Relaxed structures: Fm-3m Rb2O(110) on I-42d CuInSe2(110)

3 cells of Rb2O(110) on 2 of CuInSe2(110), with [1-1-2] along [1-10]; the film is strained by +0.0% and −0.4% in the plane and +0.3% along its normal. The learned potential PET-MAD placed the film on the substrate, for up to three pairs of terminations. DFT then relaxed up to 6 Å on each side of the interface, with the rest of the substrate held and the rest of the film rigid, and the same atoms of each slab alone.

The interface (22 Cu, 22 In, 24 O, 48 Rb and 44 Se atoms), relaxed in r2SCAN+rVV10:
160
Lattice="4.7131 6.689 0 -9.4933 6.689 0 0 0 53.76" pbc="T T F"
Se -6.941 7.616 6.74
Se 0.162 7.616 6.74
Se -2.388 4.078 6.907
Se -4.778 10.767 6.907
In -9.012 6.515 7.611
In -1.908 6.515 7.611
Cu -6.826 9.763 7.628
Cu 0.277 9.763 7.628
Cu -6.184 6.815 8.849
Cu 0.919 6.815 8.849
Se -5.91 4.343 8.952
Se 1.193 4.343 8.952
In -1.187 3.265 9.053
In -3.577 9.954 9.053
Se -3.761 7.378 9.184
Se 3.342 7.378 9.184
Se -7.209 7.451 10.952
Se -0.106 7.451 10.952
In -4.744 3.377 11.076
In 2.359 3.377 11.076
Cu -2.399 6.683 11.059
Cu 4.705 6.683 11.059
Se -2.302 4.273 11.21
Se -4.692 10.962 11.21
Se -1.115 0.937 13.001
Se -3.506 7.626 13.001
Cu -1.195 3.345 13.124
In -5.942 6.689 13.124
In 1.161 6.689 13.124
Cu -3.585 10.034 13.124
Se 1.099 4.08 13.248
Se -1.291 10.769 13.248
Se -2.453 4.08 15.046
Se -4.843 10.769 15.046
In 0 0 15.17
Cu -4.747 3.344 15.17
Cu 2.357 3.344 15.17
In -2.39 6.689 15.17
Se -7.057 7.626 15.293
Se 0.046 7.626 15.293
Se -5.862 4.282 17.092
Se 1.241 4.282 17.092
In -1.195 3.345 17.215
Cu -5.942 6.689 17.215
Cu 1.161 6.689 17.215
In -3.585 10.034 17.215
Se -3.648 7.424 17.339
Se 3.455 7.424 17.339
Se -7.199 7.424 19.137
Se -0.096 7.424 19.137
Cu 0 0 19.261
In -4.747 3.344 19.261
In 2.357 3.344 19.261
Cu -2.39 6.689 19.261
Se -2.31 4.282 19.385
Se -4.701 10.971 19.385
Se -1.115 0.937 21.183
Se -3.506 7.626 21.183
Cu -1.195 3.345 21.307
In -5.942 6.689 21.307
In 1.161 6.689 21.307
Cu -3.585 10.034 21.307
Se 1.099 4.08 21.43
Se -1.291 10.769 21.43
Se -2.433 4.006 23.236
Se -4.892 10.767 23.19
In -2.368 6.602 23.283
In 4.703 6.675 23.34
Cu -0.021 9.996 23.343
Se -7.104 7.69 23.43
Cu 2.287 3.423 23.457
Se 0.029 7.596 23.476
Se -5.85 4.317 25.227
In -3.536 10.026 25.277
In -1.105 3.299 25.387
Cu -6.083 6.698 25.352
Se -3.726 7.423 25.37
Se 1.303 4.27 25.506
Cu 0.913 6.661 25.523
Se 3.316 7.37 25.473
Cu -1.861 6.611 26.59
Cu -4.487 12.971 26.682
Se -2.3 4.391 27.416
Se -7.222 7.311 27.366
In -4.87 3.577 27.545
Se -0.009 7.646 27.491
Se -4.618 10.726 27.531
In -7.147 9.833 27.764
Rb -4.337 6.969 28.759
Rb 2.732 6.466 29.144
O -5.286 4.366 29.379
O 2.075 3.666 29.673
Rb -0.15 5.054 30.028
Rb -7.783 5.565 30.012
Rb -1.425 8.508 30.338
Rb -2.895 3.075 30.441
O 0.993 7.367 30.936
Rb 1.116 2.275 32.124
Rb -5.185 10.063 32.296
O -1.251 3.876 32.602
Rb -3.539 5.636 32.601
O -4.091 12.656 32.609
Rb 2.895 7.605 32.748
O -2.833 8.343 32.706
Rb -1.931 10.978 32.782
Rb -0.42 6.586 32.931
Rb -2.649 3.281 35.013
Rb 0.504 4.396 35.013
O -5.022 4.954 35.013
Rb 3.657 5.511 35.013
Rb -7.396 6.626 35.013
O 1.284 7.183 35.013
Rb -4.242 7.741 35.013
Rb -1.089 8.856 35.013
O -6.616 9.413 35.013
Rb 1.301 2.167 37.39
O -1.072 3.839 37.39
Rb -3.446 5.511 37.39
Rb -0.293 6.626 37.39
Rb 2.861 7.741 37.39
O -2.666 8.298 37.39
Rb -5.039 9.97 37.39
Rb -1.886 11.085 37.39
O -4.259 12.758 37.39
Rb -2.649 3.281 39.767
Rb 0.504 4.396 39.767
O -5.022 4.954 39.767
Rb 3.657 5.511 39.767
Rb -7.396 6.626 39.767
O 1.284 7.183 39.767
Rb -4.242 7.741 39.767
Rb -1.089 8.856 39.767
O -6.616 9.413 39.767
Rb 1.301 2.167 42.145
O -1.072 3.839 42.145
Rb -3.446 5.511 42.145
Rb -0.293 6.626 42.145
Rb 2.861 7.741 42.145
O -2.666 8.298 42.145
Rb -5.039 9.97 42.145
Rb -1.886 11.085 42.145
O -4.259 12.758 42.145
Rb -2.667 3.274 44.525
Rb 0.515 4.397 44.524
Rb 3.64 5.503 44.525
Rb -7.385 6.627 44.524
Rb -4.26 7.733 44.525
Rb -1.079 8.856 44.524
O -5.031 4.948 44.71
O 1.275 7.178 44.71
O -6.625 9.408 44.71
O -1.079 3.84 46.663
O -2.672 8.299 46.663
O -4.266 12.758 46.663
Rb 1.245 2.138 47.024
Rb -3.374 5.533 47.029
Rb -0.348 6.598 47.024
Rb 2.933 7.762 47.029
Rb -4.967 9.992 47.029
Rb -1.942 11.057 47.024

The strained slab of Fm-3m Rb2O(110) alone (24 O and 48 Rb atoms), relaxed in r2SCAN+rVV10:
72
Lattice="4.7131 6.689 0 -9.4933 6.689 0 0 0 30.24" pbc="T T F"
Rb -2.781 3.25 6.722
Rb 0.503 4.411 6.723
Rb 3.526 5.479 6.724
Rb -7.4 6.645 6.722
Rb -4.374 7.707 6.722
Rb -1.093 8.872 6.725
O -5.093 4.948 7.048
O 1.214 7.177 7.048
O -6.686 9.405 7.048
O -1.145 3.829 9.024
O -2.737 8.289 9.025
O -4.332 12.748 9.024
Rb 1.21 2.153 9.193
Rb -3.499 5.506 9.193
Rb -0.382 6.612 9.191
Rb 2.805 7.737 9.193
Rb -5.092 9.964 9.192
Rb -1.976 11.075 9.192
Rb -2.725 3.272 11.558
Rb 0.428 4.387 11.558
O -5.098 4.944 11.558
Rb 3.582 5.502 11.558
Rb -7.472 6.616 11.558
O 1.208 7.174 11.558
Rb -4.318 7.731 11.558
Rb -1.165 8.846 11.558
O -6.692 9.403 11.558
Rb 1.225 2.157 13.935
O -1.148 3.829 13.935
Rb -3.522 5.502 13.935
Rb -0.368 6.616 13.935
Rb 2.785 7.731 13.935
O -2.742 8.289 13.935
Rb -5.115 9.961 13.935
Rb -1.962 11.076 13.935
O -4.335 12.748 13.935
Rb -2.725 3.272 16.312
Rb 0.428 4.387 16.312
O -5.098 4.944 16.312
Rb 3.582 5.502 16.312
Rb -7.472 6.616 16.312
O 1.208 7.174 16.312
Rb -4.318 7.731 16.312
Rb -1.165 8.846 16.312
O -6.692 9.403 16.312
Rb 1.225 2.157 18.689
O -1.148 3.829 18.689
Rb -3.522 5.502 18.689
Rb -0.368 6.616 18.689
Rb 2.785 7.731 18.689
O -2.742 8.289 18.689
Rb -5.115 9.961 18.689
Rb -1.962 11.076 18.689
O -4.335 12.748 18.689
Rb -2.743 3.264 21.069
Rb 0.439 4.387 21.069
Rb 3.564 5.494 21.069
Rb -7.461 6.617 21.069
Rb -4.336 7.723 21.069
Rb -1.155 8.847 21.069
O -5.107 4.939 21.255
O 1.199 7.168 21.255
O -6.7 9.398 21.255
O -1.155 3.83 23.208
O -2.748 8.289 23.208
O -4.342 12.749 23.208
Rb 1.169 2.129 23.569
Rb -3.45 5.523 23.573
Rb -0.424 6.588 23.569
Rb 2.857 7.753 23.573
Rb -5.043 9.982 23.573
Rb -2.018 11.047 23.569
